Relaxed structures from a DFT study of SiCl4 adsorbed on Si-terminated TaSi2(10-12)

They can include metastable forms and reference structures, such as a clean host or a free molecule. Learned potentials proposed many of the starting structures, and made any amorphous part.

A slab (Cl4Si61Ta27), relaxed in rev-vdW-DF2 with the first 45 atoms held:
92
Lattice="14.3049 0 0 -4.6427 10.6756 0 0 0 27.5" pbc="T T F"
Si 10.787 1.638 6
Si 6.519 2.264 6.038
Si -0.298 5.197 6
Si 9.74 5.822 6.038
Si 2.923 8.755 6
Si -1.344 9.381 6.038
Si 13.721 0.529 6.488
Si 2.636 4.087 6.488
Si 5.857 7.646 6.488
Ta 8.317 0.564 6.88
Si 4.068 1.101 6.86
Ta 11.538 4.123 6.88
Si 7.289 4.66 6.86
Ta 0.454 7.681 6.88
Si 10.509 8.218 6.86
Ta 0.257 3.004 7.31
Ta 3.478 6.563 7.31
Ta 6.698 10.121 7.31
Ta 1.67 0.107 7.74
Ta 4.891 3.665 7.74
Ta 8.112 7.224 7.74
Si 9.069 3.049 7.759
Si -2.015 6.607 7.759
Si 1.205 10.166 7.759
Si 12.182 1.921 8.132
Si 1.098 5.48 8.132
Si 4.319 9.038 8.132
Si 6.761 2.045 8.581
Si 2.493 2.671 8.62
Si 9.981 5.604 8.581
Si 5.714 6.229 8.62
Si -1.103 9.162 8.581
Si 8.935 9.788 8.62
Si 9.695 0.936 9.069
Si -1.389 4.494 9.069
Si 1.831 8.053 9.069
Si 0.042 1.508 9.442
Si 3.263 5.067 9.442
Si 6.483 8.625 9.442
Ta 4.291 0.971 9.461
Ta 7.512 4.53 9.461
Ta 10.733 8.088 9.461
Ta 10.536 3.411 9.891
Ta -0.548 6.97 9.891
Ta 2.672 10.528 9.891
Ta 11.949 0.514 10.302
Si 5.047 3.441 10.312
Ta 0.865 4.073 10.3
Si 8.268 7.001 10.312
Ta 4.086 7.632 10.302
Si -2.817 10.559 10.312
Si 8.179 2.326 10.698
Si 11.399 5.884 10.697
Si 0.315 9.442 10.697
Si 12.777 3.083 11.173
Si 1.693 6.64 11.169
Si 4.914 10.201 11.175
Si 2.7 2.46 11.261
Si 5.922 6.018 11.259
Si 9.143 9.577 11.261
Si 5.65 1.359 11.712
Si 8.869 4.919 11.714
Si -2.215 8.477 11.715
Ta 0.288 1.411 12.021
Ta 3.508 4.969 12.021
Ta 6.729 8.528 12.023
Si 10.404 1.926 12.211
Si -0.681 5.485 12.212
Si 2.539 9.044 12.21
Ta 3.325 0.23 12.386
Ta 6.545 3.788 12.387
Ta 9.766 7.347 12.388
Ta 7.913 0.915 12.84
Ta 11.134 4.473 12.84
Ta 0.05 8.033 12.839
Si 12.211 0.266 12.944
Si 1.123 3.829 12.937
Si 4.346 7.382 12.944
Si 4.161 2.666 13.238
Si 7.375 6.226 13.24
Si -3.706 9.787 13.241
Si 12.77 2.649 13.576
Si 8.867 3.315 13.621
Si 1.693 6.218 13.57
Si -2.218 6.874 13.623
Si 4.898 9.761 13.577
Si 1.001 10.433 13.622
Cl 1.477 1.881 16.388
Cl 3.219 4.706 16.57
Cl -0.107 4.791 16.662
Si 1.545 3.738 17.224
Cl 1.602 3.579 19.25

A slab (Cl4Si61Ta27), relaxed in rev-vdW-DF2 with the first 45 atoms held:
92
Lattice="14.3049 0 0 -4.6427 10.6756 0 0 0 27.5" pbc="T T F"
Si 10.787 1.638 6
Si 6.519 2.264 6.038
Si -0.298 5.197 6
Si 9.74 5.822 6.038
Si 2.923 8.755 6
Si -1.344 9.381 6.038
Si 13.721 0.529 6.488
Si 2.636 4.087 6.488
Si 5.857 7.646 6.488
Ta 8.317 0.564 6.88
Si 4.068 1.101 6.86
Ta 11.538 4.123 6.88
Si 7.289 4.66 6.86
Ta 0.454 7.681 6.88
Si 10.509 8.218 6.86
Ta 0.257 3.004 7.31
Ta 3.478 6.563 7.31
Ta 6.698 10.121 7.31
Ta 1.67 0.107 7.74
Ta 4.891 3.665 7.74
Ta 8.112 7.224 7.74
Si 9.069 3.049 7.759
Si -2.015 6.607 7.759
Si 1.205 10.166 7.759
Si 12.182 1.921 8.132
Si 1.098 5.48 8.132
Si 4.319 9.038 8.132
Si 6.761 2.045 8.581
Si 2.493 2.671 8.62
Si 9.981 5.604 8.581
Si 5.714 6.229 8.62
Si -1.103 9.162 8.581
Si 8.935 9.788 8.62
Si 9.695 0.936 9.069
Si -1.389 4.494 9.069
Si 1.831 8.053 9.069
Si 0.042 1.508 9.442
Si 3.263 5.067 9.442
Si 6.483 8.625 9.442
Ta 4.291 0.971 9.461
Ta 7.512 4.53 9.461
Ta 10.733 8.088 9.461
Ta 10.536 3.411 9.891
Ta -0.548 6.97 9.891
Ta 2.672 10.528 9.891
Ta 11.949 0.515 10.299
Si 5.047 3.442 10.312
Ta 0.865 4.073 10.302
Si 8.267 7 10.312
Ta 4.086 7.631 10.302
Si -2.817 10.558 10.312
Si 8.179 2.326 10.697
Si 11.399 5.883 10.697
Si 0.315 9.443 10.698
Si 12.777 3.081 11.17
Si 1.693 6.643 11.175
Si 4.913 10.2 11.172
Si 2.702 2.459 11.259
Si 5.923 6.018 11.261
Si 9.142 9.577 11.261
Si 5.648 1.36 11.714
Si 8.869 4.919 11.715
Si -2.214 8.476 11.713
Ta 0.288 1.41 12.022
Ta 3.508 4.969 12.023
Ta 6.729 8.528 12.021
Si 10.403 1.926 12.212
Si -0.681 5.486 12.211
Si 2.54 9.043 12.211
Ta 3.324 0.23 12.387
Ta 6.545 3.789 12.388
Ta 9.766 7.347 12.386
Ta 7.913 0.914 12.84
Ta 11.134 4.474 12.84
Ta 0.049 8.032 12.84
Si 12.207 0.269 12.937
Si 1.125 3.823 12.944
Si 4.348 7.383 12.944
Si 4.154 2.668 13.24
Si 7.377 6.228 13.241
Si -3.703 9.783 13.238
Si 12.775 2.656 13.572
Si 8.866 3.315 13.623
Si 1.678 6.202 13.577
Si -2.22 6.874 13.622
Si 4.905 9.765 13.575
Si 1.003 10.431 13.621
Cl 7.86 8.92 16.369
Cl -0.057 1.064 16.596
Cl 10.926 1.158 16.66
Si 12.568 0.092 17.224
Cl 7.964 10.586 19.249

A slab (Cl4Si61Ta27), relaxed in rev-vdW-DF2 with the first 45 atoms held:
92
Lattice="14.3049 0 0 -4.6427 10.6756 0 0 0 27.5" pbc="T T F"
Si 10.787 1.638 6
Si 6.519 2.264 6.038
Si -0.298 5.197 6
Si 9.74 5.822 6.038
Si 2.923 8.755 6
Si -1.344 9.381 6.038
Si 13.721 0.529 6.488
Si 2.636 4.087 6.488
Si 5.857 7.646 6.488
Ta 8.317 0.564 6.88
Si 4.068 1.101 6.86
Ta 11.538 4.123 6.88
Si 7.289 4.66 6.86
Ta 0.454 7.681 6.88
Si 10.509 8.218 6.86
Ta 0.257 3.004 7.31
Ta 3.478 6.563 7.31
Ta 6.698 10.121 7.31
Ta 1.67 0.107 7.74
Ta 4.891 3.665 7.74
Ta 8.112 7.224 7.74
Si 9.069 3.049 7.759
Si -2.015 6.607 7.759
Si 1.205 10.166 7.759
Si 12.182 1.921 8.132
Si 1.098 5.48 8.132
Si 4.319 9.038 8.132
Si 6.761 2.045 8.581
Si 2.493 2.671 8.62
Si 9.981 5.604 8.581
Si 5.714 6.229 8.62
Si -1.103 9.162 8.581
Si 8.935 9.788 8.62
Si 9.695 0.936 9.069
Si -1.389 4.494 9.069
Si 1.831 8.053 9.069
Si 0.042 1.508 9.442
Si 3.263 5.067 9.442
Si 6.483 8.625 9.442
Ta 4.291 0.971 9.461
Ta 7.512 4.53 9.461
Ta 10.733 8.088 9.461
Ta 10.536 3.411 9.891
Ta -0.548 6.97 9.891
Ta 2.672 10.528 9.891
Ta 11.949 0.515 10.302
Si 5.046 3.442 10.312
Ta 0.865 4.073 10.302
Si 8.267 7 10.312
Ta 4.086 7.632 10.299
Si -2.817 10.559 10.312
Si 8.178 2.325 10.697
Si 11.4 5.884 10.698
Si 0.315 9.443 10.697
Si 12.777 3.084 11.175
Si 1.693 6.642 11.173
Si 4.914 10.199 11.169
Si 2.702 2.459 11.261
Si 5.921 6.018 11.261
Si 9.143 9.576 11.259
Si 5.648 1.36 11.715
Si 8.87 4.918 11.713
Si -2.215 8.477 11.714
Ta 0.288 1.411 12.023
Ta 3.508 4.97 12.021
Ta 6.729 8.527 12.021
Si 10.403 1.927 12.21
Si -0.68 5.485 12.211
Si 2.539 9.043 12.212
Ta 3.324 0.23 12.388
Ta 6.545 3.789 12.386
Ta 9.765 7.347 12.387
Ta 7.914 0.915 12.839
Ta 11.134 4.473 12.84
Ta 0.05 8.032 12.84
Si 12.21 0.265 12.944
Si 1.127 3.825 12.944
Si 4.344 7.387 12.937
Si 4.157 2.67 13.241
Si 7.381 6.225 13.238
Si -3.709 9.785 13.24
Si 12.762 2.643 13.577
Si 8.865 3.315 13.622
Si 1.686 6.208 13.575
Si -2.217 6.873 13.621
Si 4.913 9.775 13.57
Si 1.003 10.433 13.623
Cl 4.666 5.45 16.378
Cl 6.405 8.275 16.588
Cl 3.081 8.359 16.663
Si 4.728 7.301 17.226
Cl 4.775 7.13 19.251

A slab (Cl4Si61Ta27), relaxed in rev-vdW-DF2 with the first 45 atoms held:
92
Lattice="14.3049 0 0 -4.6427 10.6756 0 0 0 27.5" pbc="T T F"
Si 10.787 1.638 6
Si 6.519 2.264 6.038
Si -0.298 5.197 6
Si 9.74 5.822 6.038
Si 2.923 8.755 6
Si -1.344 9.381 6.038
Si 13.721 0.529 6.488
Si 2.636 4.087 6.488
Si 5.857 7.646 6.488
Ta 8.317 0.564 6.88
Si 4.068 1.101 6.86
Ta 11.538 4.123 6.88
Si 7.289 4.66 6.86
Ta 0.454 7.681 6.88
Si 10.509 8.218 6.86
Ta 0.257 3.004 7.31
Ta 3.478 6.563 7.31
Ta 6.698 10.121 7.31
Ta 1.67 0.107 7.74
Ta 4.891 3.665 7.74
Ta 8.112 7.224 7.74
Si 9.069 3.049 7.759
Si -2.015 6.607 7.759
Si 1.205 10.166 7.759
Si 12.182 1.921 8.132
Si 1.098 5.48 8.132
Si 4.319 9.038 8.132
Si 6.761 2.045 8.581
Si 2.493 2.671 8.62
Si 9.981 5.604 8.581
Si 5.714 6.229 8.62
Si -1.103 9.162 8.581
Si 8.935 9.788 8.62
Si 9.695 0.936 9.069
Si -1.389 4.494 9.069
Si 1.831 8.053 9.069
Si 0.042 1.508 9.442
Si 3.263 5.067 9.442
Si 6.483 8.625 9.442
Ta 4.291 0.971 9.461
Ta 7.512 4.53 9.461
Ta 10.733 8.088 9.461
Ta 10.536 3.411 9.891
Ta -0.548 6.97 9.891
Ta 2.672 10.528 9.891
Ta 11.949 0.515 10.302
Si 5.046 3.442 10.312
Ta 0.865 4.073 10.302
Si 8.267 7 10.312
Ta 4.086 7.632 10.3
Si -2.817 10.559 10.312
Si 8.178 2.325 10.697
Si 11.4 5.884 10.698
Si 0.315 9.443 10.697
Si 12.777 3.084 11.175
Si 1.692 6.642 11.172
Si 4.914 10.199 11.169
Si 2.702 2.459 11.261
Si 5.921 6.018 11.261
Si 9.143 9.576 11.259
Si 5.648 1.36 11.715
Si 8.87 4.918 11.713
Si -2.215 8.477 11.714
Ta 0.288 1.411 12.023
Ta 3.508 4.97 12.021
Ta 6.729 8.527 12.021
Si 10.403 1.927 12.21
Si -0.68 5.485 12.211
Si 2.539 9.043 12.212
Ta 3.324 0.23 12.388
Ta 6.545 3.789 12.386
Ta 9.765 7.347 12.387
Ta 7.914 0.915 12.84
Ta 11.134 4.473 12.84
Ta 0.05 8.032 12.84
Si 12.21 0.265 12.944
Si 1.127 3.825 12.944
Si 4.344 7.387 12.937
Si 4.157 2.67 13.241
Si 7.38 6.225 13.239
Si -3.709 9.785 13.24
Si 12.761 2.643 13.577
Si 8.865 3.315 13.622
Si 1.685 6.207 13.575
Si -2.217 6.873 13.621
Si 4.912 9.774 13.571
Si 1.003 10.433 13.622
Cl 4.572 5.437 16.386
Cl 6.364 8.228 16.592
Cl 3.042 8.377 16.666
Si 4.669 7.288 17.231
Cl 4.713 7.117 19.256
